Relaxed structures from a DFT study of these cases:
- tetrakis(dimethylamido)hafnium adsorbed on a full inhibitor layer of ethanol (bound by EtOH → C2H5O* + ½ H2; 5.9 per nm²) on bare Mo(110)
- the reaction Hf(NMe2)4 → C8H23HfN4* + H* (by C-H scission; Hf(NMe2)4 = tetrakis(dimethylamido)hafnium) at a full inhibitor layer of ethanol (bound by EtOH → C2H5O* + ½ H2; 5.9 per nm²) on bare Mo(110)
- the reaction [C2H5O]* + Hf(NMe2)4 → NMe2* + [C2H5O]Hf(NMe2)3 (Hf(NMe2)4 = tetrakis(dimethylamido)hafnium) at a full inhibitor layer of ethanol (bound by EtOH → C2H5O* + ½ H2; 5.9 per nm²) on bare Mo(110)
- the reaction Hf(NMe2)4 → Hf(NMe2)3* + NMe2* (Hf(NMe2)4 = tetrakis(dimethylamido)hafnium) at a full inhibitor layer of ethanol (bound by EtOH → C2H5O* + ½ H2; 5.9 per nm²) on bare Mo(110)
- tetrakis(dimethylamido)hafnium adsorbed on a full inhibitor layer of ethanol (bound by EtOH → C2H5O* + ½ H2; 5.9 per nm²), less one molecule per cell, on bare Mo(110)
- the reaction Hf(NMe2)4 → C8H23HfN4* + H* (by C-H scission; Hf(NMe2)4 = tetrakis(dimethylamido)hafnium) at a full inhibitor layer of ethanol (bound by EtOH → C2H5O* + ½ H2; 5.9 per nm²), less one molecule per cell, on bare Mo(110)
- the reaction [C2H5O]* + Hf(NMe2)4 → NMe2* + [C2H5O]Hf(NMe2)3 (Hf(NMe2)4 = tetrakis(dimethylamido)hafnium) at a full inhibitor layer of ethanol (bound by EtOH → C2H5O* + ½ H2; 5.9 per nm²), less one molecule per cell, on bare Mo(110)
- the reaction Hf(NMe2)4 → Hf(NMe2)3* + NMe2* (Hf(NMe2)4 = tetrakis(dimethylamido)hafnium) at a full inhibitor layer of ethanol (bound by EtOH → C2H5O* + ½ H2; 5.9 per nm²), less one molecule per cell, on bare Mo(110)

They can include metastable forms and reference structures, such as a clean host or a free molecule. Learned potentials proposed many of the starting structures, and made any amorphous part.

A slab (C26H69HfMo88N4O9, net moment 1 μB), relaxed in r2SCAN+rVV10 with the first 44 atoms held:
197
Lattice="12.9631 0 0 -6.1003 11.8623 0 0 0 30" pbc="T T F"
Mo 6.482 0 6
Mo 9.15 0.539 6
Mo 11.819 1.078 6
Mo 1.525 1.618 6
Mo 4.194 2.157 6
Mo 6.863 2.696 6
Mo 9.532 3.235 6
Mo -0.762 3.774 6
Mo 1.906 4.314 6
Mo 4.575 4.853 6
Mo 7.244 5.392 6
Mo -3.05 5.931 6
Mo -0.381 6.47 6
Mo 2.288 7.01 6
Mo 4.957 7.549 6
Mo 7.625 8.088 6
Mo -2.669 8.627 6
Mo 0 9.166 6
Mo 2.669 9.706 6
Mo 5.338 10.245 6
Mo -4.957 10.784 6
Mo -2.288 11.323 6
Mo 0 0 8.223
Mo 2.669 0.539 8.223
Mo 5.338 1.078 8.223
Mo 8.007 1.618 8.223
Mo 10.676 2.157 8.223
Mo 0.381 2.696 8.223
Mo 3.05 3.235 8.223
Mo 5.719 3.774 8.223
Mo 8.388 4.314 8.223
Mo -1.906 4.853 8.223
Mo 0.763 5.392 8.223
Mo 3.431 5.931 8.223
Mo 6.1 6.47 8.223
Mo 8.769 7.01 8.223
Mo -1.525 7.549 8.223
Mo 1.144 8.088 8.223
Mo 3.813 8.627 8.223
Mo 6.482 9.166 8.223
Mo -3.813 9.706 8.223
Mo -1.144 10.245 8.223
Mo 1.525 10.784 8.223
Mo 4.194 11.323 8.223
Mo 11.831 1.057 10.448
Mo 1.527 1.605 10.444
Mo 6.889 2.689 10.443
Mo 9.535 3.219 10.437
Mo -0.748 3.781 10.448
Mo 1.89 4.306 10.439
Mo 4.588 4.858 10.441
Mo -0.381 6.495 10.438
Mo -2.686 8.634 10.419
Mo 2.676 9.72 10.44
Mo -4.964 10.77 10.449
Mo 6.491 0.008 10.467
Mo 9.156 0.534 10.471
Mo 4.193 2.165 10.466
Mo 7.238 5.4 10.507
Mo 9.896 5.937 10.459
Mo 2.269 7.007 10.459
Mo 4.957 7.555 10.499
Mo 0.01 9.169 10.469
Mo 5.328 10.235 10.49
Mo -2.27 11.336 10.458
Mo 7.592 8.066 10.552
Mo -1.915 4.903 12.484
Mo 3.369 5.822 12.498
Mo 0.013 0.066 12.606
Mo 2.574 0.495 12.609
Mo 7.97 1.652 12.608
Mo 10.645 2.236 12.58
Mo 0.264 2.708 12.622
Mo 3.071 3.144 12.573
Mo 5.638 3.791 12.597
Mo -1.494 7.533 12.629
Mo 1.219 8.094 12.562
Mo 3.821 8.527 12.624
Mo -3.732 9.773 12.578
Mo -1.19 10.193 12.579
Mo 1.606 10.826 12.647
Mo 4.163 11.268 12.638
Mo 5.459 1.077 12.665
Mo 8.393 4.366 12.703
Mo 0.741 5.327 12.738
Mo 8.874 7.063 12.686
Mo 6.507 9.15 12.707
Mo 6.117 6.313 12.951
O 9.083 2.682 14.133
O 0.096 7.093 14.119
O 5.316 8.04 14.146
O -0.181 11.286 14.104
O 3.364 1.687 14.223
O 7.943 5.944 14.234
O 8.19 8.882 14.182
O 5.695 11.218 14.276
O 0.609 3.951 14.379
N 5.302 4.858 14.486
H 3.497 6.052 14.534
H -1.314 3.557 14.97
C 3.993 5.178 15.031
H 3.292 4.335 15.056
H 11.369 1.122 15.242
H 6.988 3.817 15.178
H 0.938 8.609 15.211
H 1.64 1.949 15.294
C -0.423 4.082 15.346
H -2.495 9.665 15.316
H -4.88 10.591 15.294
C 11.975 0.221 15.401
H 9.232 0.37 15.429
H 0.054 0.563 15.413
C 2.617 1.479 15.431
H -0.691 5.137 15.428
H -2.609 6.592 15.351
C 0.241 7.779 15.374
C -0.527 11.655 15.444
H 2.45 0.399 15.54
H 5.807 0.859 15.545
C 5.97 4.036 15.487
H 3.434 9.43 15.481
C -4.63 9.536 15.451
H -1.609 11.558 15.546
C 9.175 2.517 15.551
H 5.447 3.08 15.605
C 8.252 6.167 15.621
H -0.732 8.218 15.614
C 5.199 8.209 15.569
H 9.986 4.9 15.659
H 3.1 7.72 15.747
H 7.655 1.049 15.794
H 10.212 2.693 15.853
C 9.71 5.919 15.925
H 7.97 7.193 15.856
H 5.842 9.037 15.852
C 8.719 1.154 15.991
H 8.57 3.29 16.037
C 3.786 8.528 15.993
H 4.095 5.546 16.072
H 5.565 7.296 16.055
H 7.597 9.116 16.141
C -3.254 9.408 16.062
H 7.63 5.51 16.23
H 1.521 6.234 16.161
H 1.23 10.69 16.251
H -3.057 8.399 16.421
H 5.971 4.533 16.482
C 0.732 6.906 16.508
C 0.186 10.863 16.521
C 3.26 1.999 16.703
H 0.088 2.45 16.681
H 3.364 3.084 16.713
C -0.027 3.535 16.702
H -0.293 9.903 16.706
H 4.558 10.993 16.74
C 5.547 11.449 16.738
H 4.241 1.558 16.883
H -0.062 6.303 16.947
H -3.168 10.096 16.91
H 0.917 3.972 17.037
H -3.068 6.06 16.996
H 6.282 10.692 17.015
H 8.9 1.012 17.06
H 3.758 8.697 17.075
H 1.146 7.541 17.295
H -0.799 3.78 17.44
H 11.666 0.36 17.512
H 2.612 1.721 17.54
H 0.169 11.433 17.455
H 7.057 2.41 17.761
H 7.686 8.592 18.206
H 9.171 3.74 18.266
H 2.139 5.454 18.43
H 5.579 2.87 18.593
H 3.315 6.751 18.598
C 6.669 2.806 18.71
H 8.181 6.964 18.666
H 5.414 9.391 18.861
N 7.233 4.108 19.026
C 7.609 7.839 19.003
Hf 5.782 5.517 19.141
C 2.866 5.898 19.125
C 8.665 4.056 19.19
N 6.229 7.483 19.273
H 2.612 3.25 19.427
H 6.876 2.065 19.496
N 3.881 4.938 19.512
H 9.059 5.036 19.469
C 5.444 8.634 19.658
H 8.113 8.244 19.893
H 4.417 8.343 19.888
H 8.956 3.348 19.98
H 2.307 6.289 19.989
C 3.305 3.759 20.114
H 4.083 3.048 20.4
H 5.858 9.119 20.554
H 2.738 4.01 21.022

A slab (C18H45Mo88O9), relaxed in r2SCAN+rVV10 with the first 44 atoms held:
160
Lattice="12.9631 0 0 -6.1003 11.8623 0 0 0 25" pbc="T T F"
Mo 6.482 0 6
Mo 9.15 0.539 6
Mo 11.819 1.078 6
Mo 1.525 1.618 6
Mo 4.194 2.157 6
Mo 6.863 2.696 6
Mo 9.532 3.235 6
Mo -0.762 3.774 6
Mo 1.906 4.314 6
Mo 4.575 4.853 6
Mo 7.244 5.392 6
Mo -3.05 5.931 6
Mo -0.381 6.47 6
Mo 2.288 7.01 6
Mo 4.957 7.549 6
Mo 7.625 8.088 6
Mo -2.669 8.627 6
Mo 0 9.166 6
Mo 2.669 9.706 6
Mo 5.338 10.245 6
Mo -4.957 10.784 6
Mo -2.288 11.323 6
Mo 0 0 8.223
Mo 2.669 0.539 8.223
Mo 5.338 1.078 8.223
Mo 8.007 1.618 8.223
Mo 10.676 2.157 8.223
Mo 0.381 2.696 8.223
Mo 3.05 3.235 8.223
Mo 5.719 3.774 8.223
Mo 8.388 4.314 8.223
Mo -1.906 4.853 8.223
Mo 0.763 5.392 8.223
Mo 3.431 5.931 8.223
Mo 6.1 6.47 8.223
Mo 8.769 7.01 8.223
Mo -1.525 7.549 8.223
Mo 1.144 8.088 8.223
Mo 3.813 8.627 8.223
Mo 6.482 9.166 8.223
Mo -3.813 9.706 8.223
Mo -1.144 10.245 8.223
Mo 1.525 10.784 8.223
Mo 4.194 11.323 8.223
Mo 9.153 0.52 10.419
Mo 1.535 1.606 10.434
Mo 9.529 3.211 10.44
Mo 4.563 4.864 10.405
Mo 4.952 7.538 10.445
Mo -2.695 8.617 10.44
Mo 2.671 9.709 10.423
Mo 6.501 0.007 10.471
Mo 11.822 1.064 10.457
Mo 4.2 2.175 10.464
Mo 6.869 2.699 10.461
Mo -0.734 3.781 10.465
Mo 1.907 4.315 10.516
Mo 7.271 5.396 10.491
Mo 9.904 5.912 10.452
Mo -0.388 6.473 10.457
Mo 2.253 6.983 10.495
Mo 7.626 8.076 10.487
Mo -0.001 9.171 10.472
Mo 5.33 10.236 10.461
Mo -4.975 10.767 10.468
Mo -2.263 11.343 10.469
Mo 10.641 2.158 12.544
Mo -1.943 4.803 12.485
Mo 5.966 6.48 12.535
Mo 1.149 8.122 12.536
Mo 0.041 0.087 12.618
Mo 2.59 0.489 12.599
Mo 8.018 1.731 12.61
Mo 0.318 2.663 12.642
Mo 3.2 3.151 12.567
Mo 5.777 3.762 12.591
Mo -1.54 7.468 12.63
Mo 3.73 8.596 12.558
Mo -3.742 9.758 12.593
Mo -1.221 10.191 12.576
Mo 1.54 10.889 12.629
Mo 4.115 11.266 12.601
Mo 3.45 5.947 12.669
Mo 6.373 9.126 12.681
Mo 5.311 1.053 12.755
Mo 8.361 4.419 12.771
Mo 8.904 7.02 12.755
Mo 0.802 5.282 12.914
O 8.117 8.659 14.026
O 7.288 3.124 14.121
O 0.022 7.146 14.114
O 5.773 10.861 14.061
O -0.113 11.283 14.076
O 3.582 1.552 14.182
O 0.478 3.739 14.439
O 2.345 5.748 14.383
O 8.556 5.735 14.469
H -1.457 3.26 14.968
H -2.461 5.929 15.125
H 3.364 4.223 15.29
H 9.807 4.323 15.276
H -0.129 8.763 15.336
H 1.988 1.146 15.402
C 3.08 1.085 15.45
C -0.519 3.615 15.436
C 9.582 5.389 15.399
C 0.351 7.783 15.359
H 1.437 7.929 15.375
H 3.342 0.026 15.53
H 11.079 0.181 15.533
C 7.221 3.048 15.549
C 8.134 8.741 15.456
H 3.827 9.812 15.527
C 5.537 11.102 15.454
C -0.116 11.313 15.513
H 5.291 3.948 15.649
C 2.768 5.102 15.565
H -3.013 9.863 15.569
H 8.055 0.011 15.689
H -2.772 8.124 15.677
H 7.508 9.587 15.743
H 5.581 0.416 15.818
H 6.871 2.042 15.803
H 6.621 5.093 15.822
H 7.678 7.821 15.835
H 1.665 10.139 15.8
H 8.237 3.149 15.945
H -0.723 4.602 15.863
H 4.433 6.429 15.853
H -0.808 10.543 15.873
C -3.429 8.941 15.982
H 5.325 9.023 16.019
H 6.504 11.25 15.951
H 0.057 1.655 16.085
C 6.279 4.094 16.088
H 1.89 4.736 16.105
C 4.764 9.958 16.072
C 1.268 11.116 16.078
C 3.576 6.055 16.42
C -0.112 2.641 16.52
H -1.155 6.834 16.592
C -0.081 7.025 16.592
C 3.589 1.844 16.657
H 4.677 1.918 16.672
H 3.182 2.851 16.707
H 0.448 6.079 16.69
H 2.97 6.91 16.727
C 9.237 5.647 16.855
H 0.801 2.961 17.027
H 9.045 6.698 17.059
H -3.439 9.009 17.074
H 4.535 10.177 17.118
H 6.192 4.012 17.175
H 8.369 5.073 17.172
H 1.238 11.187 17.169
H -0.909 2.556 17.264
H 3.939 5.55 17.32
H 10.086 5.336 17.471
H 0.151 7.633 17.471
H 3.275 1.309 17.558

A slab (C26H69HfMo88N4O9), relaxed in r2SCAN+rVV10 with the first 44 atoms held:
197
Lattice="12.9631 0 0 -6.1003 11.8623 0 0 0 30" pbc="T T F"
Mo 6.482 0 6
Mo 9.15 0.539 6
Mo 11.819 1.078 6
Mo 1.525 1.618 6
Mo 4.194 2.157 6
Mo 6.863 2.696 6
Mo 9.532 3.235 6
Mo -0.762 3.774 6
Mo 1.906 4.314 6
Mo 4.575 4.853 6
Mo 7.244 5.392 6
Mo -3.05 5.931 6
Mo -0.381 6.47 6
Mo 2.288 7.01 6
Mo 4.957 7.549 6
Mo 7.625 8.088 6
Mo -2.669 8.627 6
Mo 0 9.166 6
Mo 2.669 9.706 6
Mo 5.338 10.245 6
Mo -4.957 10.784 6
Mo -2.288 11.323 6
Mo 0 0 8.223
Mo 2.669 0.539 8.223
Mo 5.338 1.078 8.223
Mo 8.007 1.618 8.223
Mo 10.676 2.157 8.223
Mo 0.381 2.696 8.223
Mo 3.05 3.235 8.223
Mo 5.719 3.774 8.223
Mo 8.388 4.314 8.223
Mo -1.906 4.853 8.223
Mo 0.763 5.392 8.223
Mo 3.431 5.931 8.223
Mo 6.1 6.47 8.223
Mo 8.769 7.01 8.223
Mo -1.525 7.549 8.223
Mo 1.144 8.088 8.223
Mo 3.813 8.627 8.223
Mo 6.482 9.166 8.223
Mo -3.813 9.706 8.223
Mo -1.144 10.245 8.223
Mo 1.525 10.784 8.223
Mo 4.194 11.323 8.223
Mo 9.145 0.527 10.438
Mo 11.825 1.08 10.444
Mo 1.534 1.6 10.433
Mo 9.525 3.222 10.439
Mo 4.568 4.855 10.443
Mo -2.677 8.622 10.433
Mo 2.673 9.707 10.418
Mo 5.316 10.233 10.448
Mo -4.967 10.76 10.447
Mo 6.491 0 10.477
Mo 4.185 2.159 10.451
Mo 6.876 2.71 10.468
Mo -0.739 3.796 10.466
Mo 1.909 4.31 10.504
Mo 7.247 5.408 10.488
Mo 9.893 5.929 10.481
Mo -0.381 6.473 10.475
Mo 2.278 6.99 10.494
Mo 4.966 7.564 10.459
Mo 7.632 8.086 10.491
Mo 0.008 9.156 10.473
Mo -2.275 11.312 10.462
Mo 0.016 0.053 12.545
Mo 10.682 2.134 12.533
Mo 5.678 3.703 12.548
Mo -1.985 4.811 12.525
Mo 4.136 11.343 12.541
Mo 2.587 0.495 12.62
Mo 5.425 1.03 12.64
Mo 8.006 1.707 12.646
Mo 0.29 2.729 12.638
Mo 3.114 3.108 12.585
Mo 3.504 5.954 12.643
Mo 6.079 6.386 12.592
Mo -1.503 7.499 12.641
Mo 1.197 8.14 12.559
Mo 3.805 8.61 12.635
Mo -3.776 9.762 12.607
Mo -1.223 10.173 12.592
Mo 1.518 10.813 12.622
Mo 8.843 7.076 12.661
Mo 6.403 9.227 12.747
Mo 8.421 4.315 12.799
Mo 0.866 5.303 12.902
O 7.712 5.979 14.109
O 0.131 7.066 14.088
O -0.129 11.308 14.053
O 8.01 8.98 14.194
O 3.235 1.627 14.282
O 8.278 2.92 14.4
O 0.246 3.892 14.442
O 2.493 5.568 14.412
N 4.941 9.066 14.436
H 4.652 11.2 14.654
H -1.555 4.855 14.818
H 6.013 4.248 14.897
H 5.22 7.027 14.927
H 5.499 2.544 14.978
H -1.523 3.107 15.147
H 3.491 3.896 15.104
C -0.923 4.026 15.218
C 4.591 10.246 15.221
H 1.914 0.44 15.342
H 1.345 8.202 15.299
H -5.444 10.66 15.272
C 2.382 1.426 15.426
H 1.571 2.16 15.384
C 0.543 7.46 15.41
C 4.87 7.958 15.384
C 6.104 3.309 15.476
C 2.809 4.674 15.472
C 7.793 6.2 15.527
H -3.066 6.571 15.546
C 7.926 9.657 15.455
H -2.996 10.283 15.5
C -0.179 11.479 15.478
C 7.556 2.899 15.616
H -1.137 8.76 15.594
H 3.583 10.15 15.64
H 5.67 0.66 15.677
H 7.519 7.238 15.706
H 3.83 7.788 15.692
H 1.946 11.696 15.66
H 1.888 4.18 15.778
H 9.47 4.889 15.848
H 0.993 6.59 15.886
H -0.995 10.864 15.868
H 12.406 0.612 16.047
H 7.624 1.889 16.036
H 7.047 5.568 16.017
C 9.178 5.921 16.049
H 1.362 10.063 15.987
H 7.199 9.132 16.083
C -3.701 9.747 16.144
H 5.294 10.386 16.052
C 1.137 11.121 16.12
C -0.612 8.015 16.196
H 8.057 3.565 16.329
H 5.452 8.161 16.3
H -3.296 8.754 16.34
H 5.653 3.507 16.453
H 4.439 5.726 16.463
H -1.322 7.23 16.46
C 3.121 1.511 16.745
C -0.613 4.322 16.677
C 3.434 5.359 16.672
H -0.105 5.277 16.799
H 3.848 0.706 16.853
H 10.541 2.04 16.865
H 3.637 2.463 16.86
H 2.827 6.2 17.015
H 10.129 0.338 17.058
C 12.248 0.731 17.129
H 0.029 3.541 17.087
H 9.22 6.1 17.128
H -0.26 8.484 17.119
H -3.81 10.284 17.09
H 1.107 11.341 17.191
H -1.536 4.347 17.262
C 10.806 1.125 17.399
H -0.039 1.53 17.458
H 3.5 4.644 17.497
H 2.398 1.411 17.56
H 3.249 8.782 17.77
O 6.499 11.406 17.792
H 7.738 8.021 18.223
H 10.645 1.283 18.469
H 3.49 10.391 18.464
H 4.685 6.892 18.633
H -3.532 8.283 18.659
C 3.506 9.32 18.695
C 8.419 8.163 19.073
N 4.8 8.924 19.215
H 2.705 9.127 19.425
Hf 6.302 10.279 19.371
C 4.849 7.512 19.526
H 8.409 7.227 19.654
N 8.017 9.296 19.877
H 5.819 7.246 19.951
H 0.588 0.84 20.255
H 4.076 7.236 20.259
H -3.011 9.764 20.593
H -0.806 1.777 20.806
N 5.811 11.533 20.876
C -0.228 0.859 20.988
C -4.024 9.541 20.962
H 10.142 0.561 21.617
H -3.942 8.668 21.627
H -4.358 10.387 21.565
H 4.091 10.649 21.667
C 4.692 11.552 21.788
H 0.23 0.948 21.983
H 5.025 11.599 22.834

A slab (C18H46Mo88NO8), relaxed in r2SCAN+rVV10 with the first 44 atoms held:
161
Lattice="12.9631 0 0 -6.1003 11.8623 0 0 0 30" pbc="T T F"
Mo 6.482 0 6
Mo 9.15 0.539 6
Mo 11.819 1.078 6
Mo 1.525 1.618 6
Mo 4.194 2.157 6
Mo 6.863 2.696 6
Mo 9.532 3.235 6
Mo -0.762 3.774 6
Mo 1.906 4.314 6
Mo 4.575 4.853 6
Mo 7.244 5.392 6
Mo -3.05 5.931 6
Mo -0.381 6.47 6
Mo 2.288 7.01 6
Mo 4.957 7.549 6
Mo 7.625 8.088 6
Mo -2.669 8.627 6
Mo 0 9.166 6
Mo 2.669 9.706 6
Mo 5.338 10.245 6
Mo -4.957 10.784 6
Mo -2.288 11.323 6
Mo 0 0 8.223
Mo 2.669 0.539 8.223
Mo 5.338 1.078 8.223
Mo 8.007 1.618 8.223
Mo 10.676 2.157 8.223
Mo 0.381 2.696 8.223
Mo 3.05 3.235 8.223
Mo 5.719 3.774 8.223
Mo 8.388 4.314 8.223
Mo -1.906 4.853 8.223
Mo 0.763 5.392 8.223
Mo 3.431 5.931 8.223
Mo 6.1 6.47 8.223
Mo 8.769 7.01 8.223
Mo -1.525 7.549 8.223
Mo 1.144 8.088 8.223
Mo 3.813 8.627 8.223
Mo 6.482 9.166 8.223
Mo -3.813 9.706 8.223
Mo -1.144 10.245 8.223
Mo 1.525 10.784 8.223
Mo 4.194 11.323 8.223
Mo 9.14 0.523 10.436
Mo 11.822 1.081 10.443
Mo 1.532 1.599 10.425
Mo 9.522 3.22 10.439
Mo 4.572 4.864 10.442
Mo -2.678 8.619 10.432
Mo 2.671 9.705 10.424
Mo -4.971 10.76 10.442
Mo 4.19 2.162 10.451
Mo 6.873 2.702 10.471
Mo -0.739 3.791 10.462
Mo 1.909 4.308 10.5
Mo 7.251 5.413 10.484
Mo 9.897 5.924 10.481
Mo -0.381 6.474 10.474
Mo 2.278 6.994 10.502
Mo 4.969 7.572 10.465
Mo 7.635 8.083 10.491
Mo 0.006 9.155 10.477
Mo 5.316 10.233 10.45
Mo -2.265 11.323 10.466
Mo 0.394 11.857 10.474
Mo 0.023 0.047 12.545
Mo 10.676 2.131 12.516
Mo 5.696 3.735 12.528
Mo -1.974 4.805 12.527
Mo 4.129 11.345 12.532
Mo 2.598 0.493 12.583
Mo 7.973 1.704 12.643
Mo 0.31 2.699 12.641
Mo 3.114 3.121 12.559
Mo 3.52 5.969 12.641
Mo 6.08 6.393 12.604
Mo -1.496 7.487 12.65
Mo 1.201 8.143 12.571
Mo -3.768 9.754 12.591
Mo -1.222 10.16 12.589
Mo 1.499 10.836 12.622
Mo 5.372 1.064 12.723
Mo 8.847 7.08 12.678
Mo 3.804 8.624 12.666
Mo 8.412 4.32 12.794
Mo 6.404 9.24 12.753
Mo 0.829 5.293 12.878
O 7.727 5.971 14.121
O 0.157 7.034 14.097
O -0.139 11.293 14.06
O 3.532 1.545 14.201
O 8.048 8.937 14.177
O 8.291 2.909 14.385
O 0.245 3.877 14.42
O 2.48 5.502 14.363
N 4.965 9.123 14.465
H -1.818 4.027 14.668
H 4.583 11.251 14.654
H 6.051 4.208 14.968
H 5.242 7.088 14.964
H 5.532 2.517 15.067
H 3.508 3.86 15.067
C 4.666 10.32 15.249
H 1.801 1.435 15.298
C -0.871 3.967 15.269
H -5.142 10.657 15.271
H 2.837 0.005 15.37
C 2.842 1.1 15.392
C 2.807 4.625 15.431
C 4.923 8.026 15.429
C 6.158 3.274 15.546
C 7.853 6.154 15.54
H -2.994 6.45 15.478
C 0.53 7.221 15.476
H 1.48 7.767 15.489
C -4.93 9.594 15.453
C -0.115 11.417 15.488
H 11.892 1.848 15.551
C 7.612 2.852 15.625
H -2.802 9.739 15.558
H 2.013 11.515 15.642
H 5.856 0.613 15.721
H 1.894 4.108 15.739
H -0.86 8.825 15.671
H 9.501 4.791 15.808
H 7.603 7.192 15.755
H 3.899 7.876 15.791
H 1.364 9.881 15.783
H 3.735 10.192 15.811
H -0.808 4.887 15.865
H 0.724 6.236 15.905
H -0.974 10.879 15.899
H 7.69 1.828 16.007
H 7.108 5.526 16.036
C 9.247 5.83 16.014
H 7.203 9.187 16.037
H 5.47 10.541 15.969
C 1.19 10.923 16.053
C -0.984 2.751 16.165
C -0.543 7.949 16.235
C -3.63 9.43 16.2
H 8.14 3.493 16.34
H 5.552 8.225 16.312
H 4.424 5.718 16.384
H -1.415 7.314 16.388
H 5.748 3.469 16.542
H -3.46 8.394 16.49
C 3.426 5.347 16.614
C 3.406 1.565 16.721
H 3.431 2.648 16.803
H -0.094 2.661 16.794
H 11.1 2.826 16.81
H 4.404 1.18 16.922
H 2.807 6.189 16.927
H 9.334 6.012 17.089
H -3.636 10.047 17.103
H 1.195 11.015 17.143
H -0.173 8.269 17.213
H 2.742 1.188 17.505
H 3.508 4.663 17.463

A slab (C24H64HfMo88N4O8), relaxed in r2SCAN+rVV10 with the first 44 atoms held:
189
Lattice="12.9631 0 0 -6.1003 11.8623 0 0 0 30" pbc="T T F"
Mo 6.482 0 6
Mo 9.15 0.539 6
Mo 11.819 1.078 6
Mo 1.525 1.618 6
Mo 4.194 2.157 6
Mo 6.863 2.696 6
Mo 9.532 3.235 6
Mo -0.762 3.774 6
Mo 1.906 4.314 6
Mo 4.575 4.853 6
Mo 7.244 5.392 6
Mo -3.05 5.931 6
Mo -0.381 6.47 6
Mo 2.288 7.01 6
Mo 4.957 7.549 6
Mo 7.625 8.088 6
Mo -2.669 8.627 6
Mo 0 9.166 6
Mo 2.669 9.706 6
Mo 5.338 10.245 6
Mo -4.957 10.784 6
Mo -2.288 11.323 6
Mo 0 0 8.223
Mo 2.669 0.539 8.223
Mo 5.338 1.078 8.223
Mo 8.007 1.618 8.223
Mo 10.676 2.157 8.223
Mo 0.381 2.696 8.223
Mo 3.05 3.235 8.223
Mo 5.719 3.774 8.223
Mo 8.388 4.314 8.223
Mo -1.906 4.853 8.223
Mo 0.763 5.392 8.223
Mo 3.431 5.931 8.223
Mo 6.1 6.47 8.223
Mo 8.769 7.01 8.223
Mo -1.525 7.549 8.223
Mo 1.144 8.088 8.223
Mo 3.813 8.627 8.223
Mo 6.482 9.166 8.223
Mo -3.813 9.706 8.223
Mo -1.144 10.245 8.223
Mo 1.525 10.784 8.223
Mo 4.194 11.323 8.223
Mo 1.536 1.591 10.443
Mo 4.186 2.166 10.449
Mo 9.546 3.236 10.443
Mo 1.903 4.302 10.44
Mo -3.046 5.931 10.424
Mo -2.684 8.619 10.44
Mo 2.691 9.729 10.425
Mo 6.49 0.001 10.46
Mo 9.144 0.535 10.45
Mo 11.817 1.056 10.468
Mo 6.854 2.699 10.471
Mo -0.735 3.777 10.456
Mo 4.587 4.876 10.483
Mo 7.258 5.401 10.47
Mo -0.382 6.458 10.482
Mo 2.283 7.003 10.471
Mo 4.945 7.556 10.45
Mo 7.607 8.087 10.481
Mo 0.014 9.17 10.472
Mo 5.328 10.26 10.462
Mo -4.963 10.777 10.455
Mo -2.268 11.335 10.478
Mo 10.565 2.139 12.531
Mo 1.201 8.142 12.545
Mo 2.559 0.483 12.611
Mo 8.04 1.671 12.559
Mo 0.291 2.72 12.597
Mo 3.109 3.249 12.615
Mo 5.727 3.697 12.618
Mo 8.383 4.437 12.648
Mo -2.034 4.821 12.607
Mo 3.363 5.816 12.62
Mo 8.894 7.081 12.65
Mo -1.526 7.53 12.649
Mo 3.888 8.591 12.617
Mo 6.558 9.085 12.565
Mo -3.725 9.802 12.638
Mo -1.19 10.198 12.585
Mo 1.567 10.833 12.625
Mo -0.017 0.127 12.679
Mo 5.371 1.171 12.739
Mo 0.81 5.434 12.725
Mo 6.088 6.457 12.743
Mo 4.185 11.193 12.699
O -0.431 4.252 14.024
O -0.084 11.307 14.047
O 3.593 1.578 14.09
O 6.782 4.848 14.101
O 4.358 6.98 14.101
O 0.118 7.077 14.058
O 8.146 8.645 14.055
O 5.549 11.506 14.334
H 10.835 1.407 15.052
C 11.441 0.549 15.408
C -0.687 4.173 15.433
C 3.332 1.465 15.49
C 6.885 4.843 15.532
C 4.045 6.949 15.503
C 0.27 7.391 15.451
H 1.063 8.144 15.541
C 8.174 8.579 15.486
H -1.397 8.743 15.46
C 0.052 11.105 15.458
H 2.251 1.326 15.609
H 7.839 2.917 15.624
H -1.476 3.426 15.575
H 3.035 6.534 15.606
H 3.406 8.998 15.591
H 0.619 10.18 15.601
H 7.853 0.532 15.667
H 12.411 0.952 15.729
H 8.957 4.281 15.653
H 3.396 3.593 15.788
H -1.087 5.139 15.758
H 7.089 5.874 15.847
H -3.939 7.946 15.767
H 7.253 8.077 15.806
H -3.743 10.428 15.8
H 7.459 10.586 15.773
H 3.82 0.559 15.861
H 6.299 1.328 15.934
H 0.889 2.801 15.904
H 1.37 4.495 15.947
H 5.916 4.543 15.937
H 5.116 8.768 15.939
H -0.946 10.953 15.885
C 7.985 3.926 16.01
H 4.74 6.265 15.996
H 0.616 6.488 15.964
H -1.793 7.102 15.958
C -1.032 7.881 16.028
C 6.858 0.408 16.104
C 4.124 8.337 16.089
C -4.679 9.952 16.105
C 3.814 2.687 16.236
H 4.9 2.762 16.193
C 0.561 3.802 16.189
H 3.69 11.3 16.217
C 4.629 11.738 16.562
H 5.244 10.944 16.989
H 7.994 3.894 17.104
H -0.899 8.156 17.078
H 6.96 0.247 17.18
H 3.905 8.315 17.161
H -4.702 9.871 17.196
H 10.508 0.606 17.345
H 3.51 2.633 17.286
H 0.378 3.83 17.267
H 9.707 6.011 17.331
H 0.984 9.627 17.8
H 10.855 3.878 17.857
H 1.728 6.459 17.912
H 2.46 4.873 18.154
C -3.069 6.323 18.369
H -2.985 7.414 18.367
H -1.514 9.941 18.437
C 2.222 5.821 18.657
C 1.098 9.287 18.842
C -1.981 4.261 18.881
N -1.876 5.706 18.91
H 3.177 6.306 18.916
H 1.954 8.61 18.877
H 8.999 6.053 18.953
H -1.084 3.798 19.302
N -0.095 8.638 19.338
C -1.21 9.557 19.426
H 1.352 10.173 19.443
H 10.117 3.908 19.464
N 1.377 5.627 19.818
Hf -0.363 6.681 19.876
H -2.085 9.069 19.871
H -0.969 10.427 20.054
H 2.138 3.731 20.361
C 1.978 4.735 20.783
H 2.959 5.101 21.12
H 1.335 4.637 21.659
H -2.542 5.28 21.667
N -0.973 6.66 21.811
H 0.488 8.094 22.298
C -2.052 5.908 22.413
C -0.314 7.522 22.774
H -2.814 6.571 22.85
H -1.69 5.258 23.223
H -1.015 8.242 23.223
H 0.132 6.943 23.596
